Relaxed point defects in V6C5 (P3112)

Each is one defect in a periodic cell, named by the atoms that it adds and removes. Nearby atoms may have rearranged, and its site needn't be the most stable one. Unless it was free, the lattice is the bulk crystal's, which may come from another functional.

Cr in place of one V atom (C45CrV53, net moment 1.3 μB), relaxed in r2SCAN:
99
Lattice="-7.6242 -4.4018 0 7.6242 -4.4018 0 0 0 14.3" pbc="T T T"
C -0.842 -6.357 0.006
C 4.239 -6.355 0.001
C -3.363 -4.875 0.002
C 1.721 -4.875 -0.001
C -5.945 -3.434 0
C -0.863 -3.432 0.002
C 4.219 -3.433 -0.001
C 1.698 -1.954 0.002
C -0.82 -0.475 0
V -1.627 -5 1.094
V 3.456 -4.999 1.09
V 0.913 -0.595 1.087
V -4.163 -6.229 1.179
V 0.923 -6.226 1.177
V -4.375 -3.424 1.168
V 0.71 -3.421 1.165
V 5.787 -3.421 1.166
V -1.619 -1.83 1.179
C -2.533 -6.345 2.385
C 2.538 -6.342 2.384
C -5.081 -4.878 2.383
C -0.001 -4.888 2.385
C 5.085 -4.876 2.384
C 0 -1.943 2.384
Cr -0.923 -6.232 3.597
V 4.159 -6.23 3.589
V -5.79 -3.426 3.602
V -0.711 -3.426 3.601
V 4.382 -3.419 3.601
V 1.62 -1.831 3.587
V -3.452 -4.997 3.681
V 1.62 -5.003 3.679
V -0.914 -0.6 3.678
C -1.674 -7.836 4.762
C -4.234 -6.356 4.766
C 0.841 -6.36 4.762
C -1.722 -4.874 4.774
C 3.362 -4.877 4.766
C -4.218 -3.434 4.768
C 0.861 -3.437 4.766
C -1.699 -1.954 4.766
C 0.821 -0.474 4.763
V 0.059 -7.712 5.851
V -2.467 -6.48 5.926
V 2.613 -6.479 5.936
V -5.232 -4.89 5.944
V -0.152 -4.889 5.941
V 4.934 -4.894 5.948
V -2.484 -3.306 5.856
V 2.604 -3.311 5.852
V 0.07 -2.078 5.931
C -0.858 -6.365 7.147
C 4.222 -6.364 7.15
C -5.945 -3.433 7.149
C -0.863 -3.432 7.15
C 4.221 -3.431 7.148
C 1.682 -1.964 7.148
V -1.764 -7.705 8.365
V 0.775 -6.487 8.355
V -6.651 -4.894 8.443
V -1.567 -4.895 8.444
V 3.514 -4.895 8.446
V -4.304 -3.303 8.368
V 0.777 -3.304 8.365
V -1.766 -2.083 8.354
V 3.316 -2.084 8.353
C 0 -7.854 9.533
C -2.542 -6.34 9.532
C 2.541 -6.34 9.534
C -5.084 -4.895 9.533
C 0 -4.895 9.532
C 5.082 -4.895 9.534
C -2.541 -3.452 9.533
C 2.541 -3.452 9.533
C 0 -1.938 9.532
V -3.516 -4.894 10.62
V 1.566 -4.894 10.621
V 6.649 -4.894 10.621
V 1.763 -7.705 10.7
V -0.775 -6.486 10.712
V -0.777 -3.302 10.698
V 4.305 -3.302 10.698
V -3.316 -2.084 10.714
V 1.767 -2.085 10.711
C 0.859 -6.365 11.917
C -4.221 -3.432 11.917
C 0.862 -3.433 11.917
C 5.945 -3.432 11.917
C -1.682 -1.963 11.917
C 3.402 -1.963 11.917
V -2.61 -6.477 13.134
V 2.471 -6.477 13.136
V -4.935 -4.89 13.121
V 0.146 -4.889 13.122
V 5.231 -4.888 13.124
V -0.07 -2.076 13.134
V -0.06 -7.713 13.214
V -2.602 -3.312 13.213
V 2.481 -3.312 13.213
